Relaxed structures from a DFT study of these cases:
- bis(ethylcyclopentadienyl)ruthenium adsorbed on a full inhibitor layer of 1,2,4-triazole (bound by triazole → C2H3N3*; 3.8 per nm²) on bare Ru(0001)
- the reaction Ru(EtCp)2 → C14H17Ru* + H* (by C-H scission; Ru(EtCp)2 = bis(ethylcyclopentadienyl)ruthenium) at a full inhibitor layer of 1,2,4-triazole (bound by triazole → C2H3N3*; 3.8 per nm²) on bare Ru(0001)
- the reaction [C2H2N3]H* + Ru(EtCp)2 → [C2H2N3]Ru(EtCp)* + EtCpH (Ru(EtCp)2 = bis(ethylcyclopentadienyl)ruthenium) at a full inhibitor layer of 1,2,4-triazole (bound by triazole → C2H3N3*; 3.8 per nm²) on bare Ru(0001)
- bis(ethylcyclopentadienyl)ruthenium adsorbed on a full inhibitor layer of 1,2,4-triazole (bound by triazole → C2H3N3*; 3.8 per nm²), less one molecule per cell, on bare Ru(0001)
- the reaction Ru(EtCp)2 → C14H17Ru* + H* (by C-H scission; Ru(EtCp)2 = bis(ethylcyclopentadienyl)ruthenium) at a full inhibitor layer of 1,2,4-triazole (bound by triazole → C2H3N3*; 3.8 per nm²), less one molecule per cell, on bare Ru(0001)
- the reaction [C2H2N3]H* + Ru(EtCp)2 → [C2H2N3]Ru(EtCp)* + EtCpH (Ru(EtCp)2 = bis(ethylcyclopentadienyl)ruthenium) at a full inhibitor layer of 1,2,4-triazole (bound by triazole → C2H3N3*; 3.8 per nm²), less one molecule per cell, on bare Ru(0001)

They can include metastable forms and reference structures, such as a clean host or a free molecule. Learned potentials proposed many of the starting structures, and made any amorphous part.

A slab (C24H33N15Ru101), relaxed in r2SCAN+rVV10 with the first 50 atoms held:
173
Lattice="13.485 0 0 -6.7425 11.6784 0 0 0 30" pbc="T T F"
Ru 0 1.557 6
Ru 2.697 1.557 6
Ru 5.394 1.557 6
Ru 8.091 1.557 6
Ru 10.788 1.557 6
Ru -1.349 3.893 6
Ru 1.348 3.893 6
Ru 4.045 3.893 6
Ru 6.742 3.893 6
Ru 9.439 3.893 6
Ru -2.697 6.229 6
Ru 0 6.229 6
Ru 2.697 6.229 6
Ru 5.394 6.229 6
Ru 8.091 6.229 6
Ru -4.046 8.564 6
Ru -1.349 8.564 6
Ru 1.348 8.564 6
Ru 4.045 8.564 6
Ru 6.742 8.564 6
Ru -5.394 10.9 6
Ru -2.697 10.9 6
Ru 0 10.9 6
Ru 2.697 10.9 6
Ru 5.394 10.9 6
Ru 1.348 0.779 8.126
Ru 4.045 0.779 8.126
Ru 6.742 0.779 8.126
Ru 9.439 0.779 8.126
Ru 12.136 0.779 8.126
Ru 0 3.114 8.126
Ru 2.697 3.114 8.126
Ru 5.394 3.114 8.126
Ru 8.091 3.114 8.126
Ru 10.788 3.114 8.126
Ru -1.349 5.45 8.126
Ru 1.348 5.45 8.126
Ru 4.045 5.45 8.126
Ru 6.742 5.45 8.126
Ru 9.439 5.45 8.126
Ru -2.697 7.786 8.126
Ru 0 7.786 8.126
Ru 2.697 7.786 8.126
Ru 5.394 7.786 8.126
Ru 8.091 7.786 8.126
Ru -4.046 10.121 8.126
Ru -1.349 10.121 8.126
Ru 1.348 10.121 8.126
Ru 4.045 10.121 8.126
Ru 6.742 10.121 8.126
Ru -0.002 1.566 10.234
Ru 5.399 1.551 10.249
Ru 10.767 1.558 10.234
Ru -1.34 3.894 10.218
Ru 6.717 3.892 10.225
Ru 9.449 3.896 10.214
Ru -2.685 6.236 10.232
Ru 0.003 6.23 10.239
Ru 5.382 6.246 10.243
Ru 8.099 6.234 10.246
Ru 4.052 8.542 10.248
Ru -1.356 8.563 10.244
Ru -2.699 10.896 10.235
Ru 5.4 10.901 10.228
Ru 8.08 1.542 10.256
Ru 2.689 1.554 10.263
Ru 1.332 3.871 10.26
Ru 4.02 3.897 10.252
Ru 2.701 6.245 10.263
Ru -4.045 8.558 10.252
Ru 1.371 8.565 10.268
Ru 6.743 8.56 10.271
Ru -5.382 10.888 10.257
Ru 0.006 10.901 10.25
Ru 2.685 10.927 10.262
Ru 6.741 5.455 12.237
Ru 1.324 0.727 12.307
Ru 4.021 0.759 12.273
Ru 12.114 0.792 12.282
Ru 2.656 3.094 12.321
Ru 5.354 3.113 12.267
Ru 10.748 3.1 12.31
Ru 8.091 3.154 12.283
Ru 1.351 5.432 12.274
Ru 4.089 5.445 12.335
Ru 9.45 5.433 12.263
Ru -1.353 5.452 12.277
Ru 8.101 7.717 12.349
Ru -2.641 7.786 12.332
Ru -0.005 7.792 12.273
Ru -4.041 10.111 12.342
Ru -1.353 10.136 12.26
Ru 4.042 10.122 12.273
Ru 1.349 10.178 12.309
Ru 6.773 10.166 12.303
Ru 6.636 0.81 12.377
Ru 0.05 3.106 12.396
Ru 2.641 7.786 12.42
Ru 5.378 7.853 12.39
Ru 9.389 0.78 12.501
H -1.409 3.875 13.314
N 9.494 2.675 13.81
C 1.168 3.426 14.152
N 8.992 4.98 14.246
N 1.991 11.197 14.16
N -6.169 11.263 14.199
N 12.138 0.809 14.335
N 5.363 3.121 14.327
N 4.598 5.292 14.333
H 0.821 5.669 14.316
N -0.028 7.895 14.334
N 3.933 9.993 14.317
N -4.127 10.118 14.347
N 6.39 1.008 14.359
C 8.734 3.613 14.412
N 7.964 7.057 14.352
N 2.307 7.74 14.375
N -2.318 8.052 14.357
N 5.418 8.193 14.376
C 1.332 4.775 14.688
H 1.211 11.626 14.678
C 13.095 0.192 14.934
H 11.45 1.262 14.919
C 8.23 5.889 14.881
H 4.48 6.139 14.885
H 7.253 7.585 14.87
H -3.108 8.47 14.857
C 2.9 10.549 14.899
C -5.129 10.641 14.91
C 5.896 2.014 14.969
C 5.082 4.257 14.969
C 1.197 7.865 14.982
C -1.176 8.091 14.987
C 4.74 9.076 14.984
H 1.877 1.508 15.087
C 1.803 2.581 15.149
H 8.052 3.322 15.215
H 10.886 2.949 15.598
H -2.088 5.538 15.847
H 7.795 5.618 15.85
C 2.072 4.736 15.91
H 13.167 0.162 16.023
H 5.284 4.322 16.042
H 2.748 10.443 15.976
H -5.247 10.646 16.005
H 5.885 2.058 16.07
H 1.145 7.914 16.083
H -1.143 8.311 16.058
H 4.728 9.15 16.082
C 2.347 3.366 16.215
Ru 0.19 3.738 16.177
C 11.507 3.372 16.371
C -1.715 4.766 16.506
H 2.369 5.594 16.496
H 3.3 0.758 16.823
H 4.164 3.026 17.276
C -1.286 2.68 17.41
C 3.091 2.84 17.404
C 2.884 1.35 17.642
H 12.172 1.617 17.604
C -0.861 4.936 17.636
H 1.818 1.118 17.715
H -0.471 5.874 18.006
C -0.584 3.646 18.204
H 2.795 3.412 18.289
H 3.37 1.03 18.566
H 0.658 2.413 19.412
C 0.164 3.387 19.469
H 0.956 4.135 19.58
H -1.541 2.677 20.612
C -0.756 3.432 20.691
H -1.241 4.406 20.775
H -0.198 3.248 21.611

A slab (C24H33N15Ru101), relaxed in r2SCAN+rVV10 with the first 50 atoms held:
173
Lattice="13.485 0 0 -6.7425 11.6784 0 0 0 30" pbc="T T F"
Ru 0 1.557 6
Ru 2.697 1.557 6
Ru 5.394 1.557 6
Ru 8.091 1.557 6
Ru 10.788 1.557 6
Ru -1.349 3.893 6
Ru 1.348 3.893 6
Ru 4.045 3.893 6
Ru 6.742 3.893 6
Ru 9.439 3.893 6
Ru -2.697 6.229 6
Ru 0 6.229 6
Ru 2.697 6.229 6
Ru 5.394 6.229 6
Ru 8.091 6.229 6
Ru -4.046 8.564 6
Ru -1.349 8.564 6
Ru 1.348 8.564 6
Ru 4.045 8.564 6
Ru 6.742 8.564 6
Ru -5.394 10.9 6
Ru -2.697 10.9 6
Ru 0 10.9 6
Ru 2.697 10.9 6
Ru 5.394 10.9 6
Ru 1.348 0.779 8.126
Ru 4.045 0.779 8.126
Ru 6.742 0.779 8.126
Ru 9.439 0.779 8.126
Ru 12.136 0.779 8.126
Ru 0 3.114 8.126
Ru 2.697 3.114 8.126
Ru 5.394 3.114 8.126
Ru 8.091 3.114 8.126
Ru 10.788 3.114 8.126
Ru -1.349 5.45 8.126
Ru 1.348 5.45 8.126
Ru 4.045 5.45 8.126
Ru 6.742 5.45 8.126
Ru 9.439 5.45 8.126
Ru -2.697 7.786 8.126
Ru 0 7.786 8.126
Ru 2.697 7.786 8.126
Ru 5.394 7.786 8.126
Ru 8.091 7.786 8.126
Ru -4.046 10.121 8.126
Ru -1.349 10.121 8.126
Ru 1.348 10.121 8.126
Ru 4.045 10.121 8.126
Ru 6.742 10.121 8.126
Ru -0.001 1.566 10.235
Ru 5.399 1.551 10.25
Ru 10.767 1.558 10.235
Ru -1.339 3.894 10.218
Ru 6.717 3.892 10.225
Ru 9.449 3.896 10.215
Ru -2.685 6.235 10.232
Ru 0.003 6.229 10.239
Ru 5.382 6.246 10.242
Ru 8.1 6.236 10.247
Ru 4.052 8.542 10.247
Ru -1.356 8.562 10.244
Ru -2.698 10.897 10.234
Ru 0.006 10.9 10.25
Ru 5.398 10.901 10.228
Ru 8.081 1.542 10.257
Ru 2.688 1.554 10.263
Ru 1.332 3.871 10.262
Ru 4.02 3.895 10.253
Ru 2.7 6.245 10.263
Ru -4.045 8.558 10.252
Ru 1.371 8.565 10.267
Ru 6.743 8.559 10.271
Ru -5.382 10.889 10.256
Ru 2.683 10.925 10.263
Ru 6.744 5.455 12.236
Ru 1.322 0.724 12.31
Ru 4.021 0.761 12.273
Ru 12.114 0.793 12.282
Ru 2.658 3.094 12.323
Ru 5.354 3.114 12.268
Ru 10.749 3.102 12.308
Ru 8.091 3.156 12.281
Ru 1.35 5.431 12.276
Ru 4.085 5.444 12.334
Ru 9.45 5.434 12.264
Ru -1.353 5.452 12.276
Ru 8.103 7.717 12.349
Ru -2.64 7.787 12.334
Ru -0.004 7.791 12.273
Ru -4.042 10.112 12.339
Ru -1.353 10.135 12.26
Ru 4.043 10.12 12.273
Ru 1.347 10.176 12.31
Ru 6.771 10.164 12.299
Ru 6.634 0.81 12.378
Ru 0.05 3.108 12.4
Ru 2.643 7.784 12.417
Ru 5.378 7.852 12.39
Ru 9.39 0.777 12.496
H -1.408 3.877 13.315
N 9.493 2.67 13.806
C 1.167 3.438 14.157
N 8.991 4.972 14.247
N 1.989 11.193 14.158
N -6.159 11.28 14.195
N 12.14 0.814 14.336
N 5.358 3.122 14.327
N 4.567 5.284 14.338
H 0.773 5.671 14.342
N 7.944 7.041 14.344
N -0.021 7.905 14.333
N 3.933 9.993 14.316
N -4.133 10.107 14.346
N 6.386 1.01 14.358
C 8.735 3.606 14.411
N 2.313 7.739 14.371
N -2.31 8.079 14.355
N 5.422 8.197 14.374
C 1.297 4.785 14.713
H 1.211 11.625 14.678
H -3.097 8.522 14.843
C 13.097 0.196 14.932
H 11.448 1.26 14.921
C 8.213 5.874 14.874
H 4.425 6.124 14.895
H 7.222 7.564 14.856
C -5.133 10.636 14.907
C 2.9 10.55 14.898
C 5.889 2.014 14.968
C 5.056 4.252 14.974
C 1.205 7.879 14.978
C -1.168 8.124 14.982
C 4.743 9.079 14.982
H 1.912 1.523 15.076
C 1.82 2.595 15.147
H 8.048 3.311 15.208
H 10.874 3.036 15.561
H 7.767 5.597 15.835
C 2.035 4.748 15.935
H 13.167 0.149 16.02
H 5.245 4.311 16.049
H -2.031 5.586 16.039
H -1.132 8.373 16.048
H 2.752 10.449 15.976
H -5.264 10.624 16.001
H 5.875 2.055 16.07
H 1.159 7.95 16.078
H 4.733 9.154 16.081
C 2.337 3.38 16.227
Ru 0.185 3.698 16.19
C 11.498 3.379 16.369
H 2.304 5.605 16.538
C -1.679 4.747 16.625
H 3.144 0.753 16.929
C -1.312 2.578 17.341
H 4.147 2.985 17.286
H 12.114 1.504 17.442
C 3.067 2.864 17.43
H -0.062 6.792 17.649
C 2.784 1.397 17.734
H 1.709 1.231 17.844
C -0.806 4.808 17.759
C -0.585 3.459 18.199
H 2.807 3.488 18.291
C -0.296 6.049 18.417
H 3.28 1.087 18.655
H 0.643 5.827 18.933
H -2.238 6.892 18.893
H 0.029 3.17 19.042
C -1.309 6.632 19.404
H -0.92 7.533 19.882
H -1.552 5.909 20.185

A slab (C10H15N15Ru100), relaxed in r2SCAN+rVV10 with the first 50 atoms held:
140
Lattice="13.485 0 0 -6.7425 11.6784 0 0 0 25" pbc="T T F"
Ru 0 1.557 6
Ru 2.697 1.557 6
Ru 5.394 1.557 6
Ru 8.091 1.557 6
Ru 10.788 1.557 6
Ru -1.349 3.893 6
Ru 1.348 3.893 6
Ru 4.045 3.893 6
Ru 6.742 3.893 6
Ru 9.439 3.893 6
Ru -2.697 6.229 6
Ru 0 6.229 6
Ru 2.697 6.229 6
Ru 5.394 6.229 6
Ru 8.091 6.229 6
Ru -4.046 8.564 6
Ru -1.349 8.564 6
Ru 1.348 8.564 6
Ru 4.045 8.564 6
Ru 6.742 8.564 6
Ru -5.394 10.9 6
Ru -2.697 10.9 6
Ru 0 10.9 6
Ru 2.697 10.9 6
Ru 5.394 10.9 6
Ru 1.348 0.779 8.126
Ru 4.045 0.779 8.126
Ru 6.742 0.779 8.126
Ru 9.439 0.779 8.126
Ru 12.136 0.779 8.126
Ru 0 3.114 8.126
Ru 2.697 3.114 8.126
Ru 5.394 3.114 8.126
Ru 8.091 3.114 8.126
Ru 10.788 3.114 8.126
Ru -1.349 5.45 8.126
Ru 1.348 5.45 8.126
Ru 4.045 5.45 8.126
Ru 6.742 5.45 8.126
Ru 9.439 5.45 8.126
Ru -2.697 7.786 8.126
Ru 0 7.786 8.126
Ru 2.697 7.786 8.126
Ru 5.394 7.786 8.126
Ru 8.091 7.786 8.126
Ru -4.046 10.121 8.126
Ru -1.349 10.121 8.126
Ru 1.348 10.121 8.126
Ru 4.045 10.121 8.126
Ru 6.742 10.121 8.126
Ru 5.398 1.525 10.219
Ru 2.699 1.556 10.247
Ru 8.094 1.559 10.238
Ru 1.351 3.892 10.237
Ru 4.028 3.892 10.22
Ru 6.763 3.897 10.231
Ru -2.691 6.226 10.247
Ru 2.696 6.226 10.246
Ru 5.399 6.23 10.243
Ru -4.063 8.564 10.245
Ru 1.352 8.565 10.249
Ru 2.684 10.907 10.241
Ru 5.394 10.909 10.246
Ru -0.01 1.562 10.259
Ru 10.788 1.561 10.251
Ru -1.358 3.891 10.282
Ru 9.465 3.882 10.264
Ru 0.009 6.225 10.255
Ru 8.082 6.233 10.254
Ru 4.051 8.546 10.253
Ru -1.347 8.57 10.264
Ru 6.728 8.563 10.255
Ru -5.387 10.894 10.261
Ru -2.716 10.888 10.257
Ru 0.017 10.896 10.253
Ru 5.414 3.077 12.198
Ru 1.378 0.773 12.312
Ru 4.095 0.769 12.318
Ru 6.728 0.751 12.328
Ru 12.147 0.806 12.292
Ru -0.008 3.125 12.293
Ru 2.637 3.118 12.313
Ru 8.088 3.109 12.272
Ru 4.09 5.426 12.303
Ru 6.672 5.419 12.31
Ru -1.315 5.491 12.316
Ru 1.363 5.465 12.338
Ru 9.421 5.45 12.282
Ru 8.063 7.74 12.337
Ru -2.714 7.831 12.288
Ru -0.003 7.764 12.32
Ru 2.671 7.789 12.28
Ru -1.327 10.13 12.297
Ru 1.338 10.101 12.285
Ru 4.02 10.105 12.274
Ru 6.724 10.164 12.277
Ru 9.461 0.75 12.353
Ru 10.76 3.155 12.43
Ru 5.341 7.83 12.37
Ru -4.116 10.114 12.365
N 5.548 0.585 13.984
N 5.434 2.914 14.242
N 5.42 5.195 14.159
N -0.616 6.844 14.221
N 10.13 0.608 14.318
N 2.152 3.01 14.326
N 9.276 5.411 14.337
N 1.371 5.604 14.345
N -2.542 8.068 14.317
N 4.094 10.102 14.335
N 1.76 0.757 14.352
N 10.46 3.389 14.377
N 8.054 7.355 14.377
N 5.123 7.996 14.362
N -4.389 10.171 14.364
C 5.168 1.629 14.674
H 5.343 6.075 14.69
H 10.148 1.502 14.823
H 2.061 3.918 14.806
H -3.214 8.666 14.814
C 5.294 4.067 14.869
C 0.418 6.209 14.919
C -1.556 7.517 14.934
C 1.892 1.921 14.994
C 9.859 4.339 14.983
C 8.61 6.359 15.004
H 7.534 7.996 14.964
C 4.639 9.005 14.976
C -4.698 11.239 14.986
C 3.854 11.25 14.969
H 4.645 1.513 15.631
H 5.076 4.106 15.939
H 0.342 6.263 16.016
H -1.444 7.585 16.019
H 4.088 11.33 16.034
H 1.805 1.942 16.086
H 9.772 4.342 16.081
H 8.535 6.278 16.092
H 4.627 9.05 16.076
H -4.701 11.278 16.088

A slab (C24H33N15Ru101), relaxed in r2SCAN+rVV10 with the first 50 atoms held:
173
Lattice="13.485 0 0 -6.7425 11.6784 0 0 0 30" pbc="T T F"
Ru 0 1.557 6
Ru 2.697 1.557 6
Ru 5.394 1.557 6
Ru 8.091 1.557 6
Ru 10.788 1.557 6
Ru -1.349 3.893 6
Ru 1.348 3.893 6
Ru 4.045 3.893 6
Ru 6.742 3.893 6
Ru 9.439 3.893 6
Ru -2.697 6.229 6
Ru 0 6.229 6
Ru 2.697 6.229 6
Ru 5.394 6.229 6
Ru 8.091 6.229 6
Ru -4.046 8.564 6
Ru -1.349 8.564 6
Ru 1.348 8.564 6
Ru 4.045 8.564 6
Ru 6.742 8.564 6
Ru -5.394 10.9 6
Ru -2.697 10.9 6
Ru 0 10.9 6
Ru 2.697 10.9 6
Ru 5.394 10.9 6
Ru 1.348 0.779 8.126
Ru 4.045 0.779 8.126
Ru 6.742 0.779 8.126
Ru 9.439 0.779 8.126
Ru 12.136 0.779 8.126
Ru 0 3.114 8.126
Ru 2.697 3.114 8.126
Ru 5.394 3.114 8.126
Ru 8.091 3.114 8.126
Ru 10.788 3.114 8.126
Ru -1.349 5.45 8.126
Ru 1.348 5.45 8.126
Ru 4.045 5.45 8.126
Ru 6.742 5.45 8.126
Ru 9.439 5.45 8.126
Ru -2.697 7.786 8.126
Ru 0 7.786 8.126
Ru 2.697 7.786 8.126
Ru 5.394 7.786 8.126
Ru 8.091 7.786 8.126
Ru -4.046 10.121 8.126
Ru -1.349 10.121 8.126
Ru 1.348 10.121 8.126
Ru 4.045 10.121 8.126
Ru 6.742 10.121 8.126
Ru 5.408 1.539 10.233
Ru -1.358 3.888 10.244
Ru 4.026 3.894 10.24
Ru 6.749 3.883 10.218
Ru 9.446 3.887 10.236
Ru -2.681 6.23 10.231
Ru -0.002 6.221 10.24
Ru 5.392 6.236 10.243
Ru 8.09 6.233 10.236
Ru 4.055 8.53 10.244
Ru -4.048 8.559 10.246
Ru -0.005 1.551 10.25
Ru 2.691 1.559 10.25
Ru 8.112 1.556 10.251
Ru 10.793 1.562 10.256
Ru 1.337 3.89 10.258
Ru 2.704 6.235 10.26
Ru -1.362 8.571 10.259
Ru 1.369 8.552 10.264
Ru 6.732 8.566 10.254
Ru -5.383 10.896 10.266
Ru -2.719 10.894 10.251
Ru 0.011 10.897 10.25
Ru 2.694 10.911 10.255
Ru 5.399 10.916 10.259
Ru 5.394 3.099 12.236
Ru 6.752 5.447 12.243
Ru 1.378 0.777 12.333
Ru 4.106 0.774 12.306
Ru 6.711 0.761 12.327
Ru 12.154 0.765 12.337
Ru -0.044 3.124 12.28
Ru 2.648 3.128 12.314
Ru -1.338 5.408 12.272
Ru 1.311 5.423 12.278
Ru 4.101 5.398 12.349
Ru 9.426 5.49 12.261
Ru -2.663 7.797 12.325
Ru -0.025 7.77 12.27
Ru 8.076 7.769 12.322
Ru -1.349 10.139 12.278
Ru 1.33 10.111 12.275
Ru 4.034 10.08 12.271
Ru 6.728 10.161 12.285
Ru 9.445 0.68 12.434
Ru 8.092 3.123 12.386
Ru 10.785 3.167 12.421
Ru 2.624 7.734 12.4
Ru 5.369 7.815 12.387
Ru -4.098 10.108 12.364
N 5.506 0.624 14.006
N 9.468 3.063 13.957
N 8.81 5.3 14.221
N 5.322 2.948 14.285
N 2.235 7.403 14.324
N -0.087 7.729 14.325
N 3.889 9.938 14.313
N 9.396 0.238 14.385
N 1.914 0.782 14.356
N 2.39 3.023 14.374
N 4.659 5.143 14.358
N 8.059 7.449 14.37
N -2.363 8.009 14.357
N 5.262 8.044 14.362
N -4.329 10.165 14.359
C 8.605 3.955 14.47
H 0.082 2.624 14.61
Ru 10.774 1.772 14.692
C 5.294 1.674 14.763
H 4.59 5.996 14.918
C 8.212 6.275 14.914
C 1.127 7.499 14.95
H -3.17 8.314 14.898
C 2.217 1.898 15.017
H 2.563 3.832 14.958
C 5.04 4.059 14.989
C -1.229 7.896 14.995
H 7.602 8.138 14.955
C 4.581 8.929 14.969
C 3.226 10.874 14.971
C -4.581 11.24 14.984
C -0.706 2.369 15.3
H 7.973 3.656 15.312
H -1.719 4.342 15.571
H 13.095 0.177 15.691
H 5.058 1.546 15.829
C -1.642 3.297 15.842
C 12.543 1.083 15.888
H 7.859 6.067 15.928
H -0.635 10.922 15.949
H 1.085 7.398 16.047
H 2.331 1.85 16.104
H 5.14 4.045 16.079
H -1.197 7.957 16.085
H 4.509 8.954 16.067
H 3.157 10.783 16.061
H -4.56 11.283 16.084
H 7.986 1.07 16.277
H -2.822 9.656 16.624
H 0.73 10.159 16.723
C 11.446 1.245 16.782
C 11.008 2.601 16.77
C -0.019 10.952 16.864
C 7.343 0.625 17.028
H 9.404 3.957 17.093
H 10.993 0.468 17.382
C 9.981 3.219 17.658
C -2.948 9.485 17.695
H -3.445 8.52 17.833
H 9.283 2.449 17.993
H -3.613 10.265 18.071
C -0.817 10.759 18.122
C 6.926 1.148 18.201
H -1.018 8.645 18.183
C -1.608 9.535 18.436
H -2.169 4.688 18.54
H 7.177 2.125 18.595
C 6.057 0.194 18.878
C 10.629 3.904 18.865
H 11.198 3.188 19.461
H 9.872 4.357 19.509
H -1.786 9.485 19.514
H 5.603 0.352 19.849

A slab (C17H23N15Ru101), relaxed in r2SCAN+rVV10 with the first 50 atoms held:
156
Lattice="13.485 0 0 -6.7425 11.6784 0 0 0 30" pbc="T T F"
Ru 0 1.557 6
Ru 2.697 1.557 6
Ru 5.394 1.557 6
Ru 8.091 1.557 6
Ru 10.788 1.557 6
Ru -1.349 3.893 6
Ru 1.348 3.893 6
Ru 4.045 3.893 6
Ru 6.742 3.893 6
Ru 9.439 3.893 6
Ru -2.697 6.229 6
Ru 0 6.229 6
Ru 2.697 6.229 6
Ru 5.394 6.229 6
Ru 8.091 6.229 6
Ru -4.046 8.564 6
Ru -1.349 8.564 6
Ru 1.348 8.564 6
Ru 4.045 8.564 6
Ru 6.742 8.564 6
Ru -5.394 10.9 6
Ru -2.697 10.9 6
Ru 0 10.9 6
Ru 2.697 10.9 6
Ru 5.394 10.9 6
Ru 1.348 0.779 8.126
Ru 4.045 0.779 8.126
Ru 6.742 0.779 8.126
Ru 9.439 0.779 8.126
Ru 12.136 0.779 8.126
Ru 0 3.114 8.126
Ru 2.697 3.114 8.126
Ru 5.394 3.114 8.126
Ru 8.091 3.114 8.126
Ru 10.788 3.114 8.126
Ru -1.349 5.45 8.126
Ru 1.348 5.45 8.126
Ru 4.045 5.45 8.126
Ru 6.742 5.45 8.126
Ru 9.439 5.45 8.126
Ru -2.697 7.786 8.126
Ru 0 7.786 8.126
Ru 2.697 7.786 8.126
Ru 5.394 7.786 8.126
Ru 8.091 7.786 8.126
Ru -4.046 10.121 8.126
Ru -1.349 10.121 8.126
Ru 1.348 10.121 8.126
Ru 4.045 10.121 8.126
Ru 6.742 10.121 8.126
Ru 5.388 1.538 10.217
Ru 2.682 1.558 10.234
Ru -1.356 3.879 10.25
Ru 6.756 3.884 10.236
Ru 9.448 3.882 10.243
Ru -2.695 6.237 10.246
Ru -0.008 6.217 10.238
Ru 2.698 6.231 10.221
Ru 8.062 6.229 10.248
Ru 4.074 8.549 10.241
Ru 1.363 8.57 10.228
Ru -2.72 10.889 10.249
Ru 0.006 10.893 10.243
Ru 0.001 1.546 10.267
Ru 8.121 1.562 10.251
Ru 10.801 1.551 10.258
Ru 1.33 3.886 10.253
Ru 4.029 3.912 10.251
Ru 5.39 6.228 10.263
Ru -4.046 8.547 10.256
Ru -1.364 8.584 10.262
Ru 6.744 8.56 10.256
Ru -5.382 10.897 10.272
Ru 2.696 10.922 10.251
Ru 5.402 10.908 10.265
Ru 5.412 3.083 12.224
Ru 12.178 0.745 12.341
Ru 4.102 0.773 12.292
Ru 6.746 0.766 12.323
Ru -0.038 3.105 12.289
Ru 2.682 3.119 12.31
Ru 8.135 3.105 12.301
Ru -1.364 5.408 12.262
Ru 1.268 5.425 12.339
Ru 6.66 5.388 12.338
Ru 3.983 5.482 12.33
Ru 9.404 5.464 12.268
Ru 8.091 7.749 12.339
Ru 0.009 7.782 12.251
Ru 2.653 7.771 12.284
Ru 1.348 10.1 12.265
Ru 4.022 10.07 12.276
Ru -1.329 10.163 12.315
Ru 6.733 10.158 12.292
Ru 9.453 0.697 12.443
Ru 1.414 0.771 12.351
Ru 10.782 3.153 12.43
Ru -2.614 7.8 12.357
Ru 5.394 7.816 12.404
Ru -4.089 10.081 12.367
N 2.355 6.432 13.789
N 5.345 0.436 13.877
N 9.631 3.16 14.127
N 5.725 2.76 14.224
N 0.14 7.254 14.234
N 2.147 0.78 14.349
N 9.148 5.409 14.324
N 3.777 9.882 14.309
N 9.4 0.262 14.389
N 2.647 3.019 14.378
N 6.12 5.013 14.355
C 1.152 6.289 14.41
N 8.238 7.502 14.385
N -2.088 7.804 14.4
N 5.173 7.992 14.374
N -4.238 10.133 14.373
C 6.008 1.421 14.495
Ru 10.898 1.708 14.689
H 0.191 2.814 14.66
H 2.942 3.801 14.95
C 9.254 4.186 14.856
C 2.508 1.884 15.005
C 5.987 3.843 14.955
H 6.07 5.839 14.951
C 8.653 6.454 15.019
C -0.974 7.376 14.96
H -2.826 8.082 15.04
H 7.988 8.301 14.959
C 4.443 8.847 14.969
C 3.124 10.838 14.961
C -4.38 11.234 14.986
H -0.041 0.142 15.15
H 6.7 1.196 15.312
C -0.55 2.331 15.286
H 1.047 5.6 15.253
C 12.838 0.927 15.567
H 9.011 4.042 15.914
H 6.048 3.762 16.045
H -0.947 7.133 16.028
H 2.982 10.71 16.041
H 2.719 1.808 16.076
C -1.531 3.009 16.066
H -1.709 4.077 16.06
H 8.618 6.395 16.111
H 4.307 8.831 16.061
H -4.298 11.294 16.084
C 11.806 0.767 16.519
C 11.236 2.038 16.846
H 4.755 11.502 16.945
H 9.713 3.232 17.735
H 9.478 1.502 17.914
C 10.236 2.291 17.927
C 10.898 2.353 19.307
H 11.648 3.146 19.341
H 11.4 1.412 19.537
H 10.16 2.546 20.087
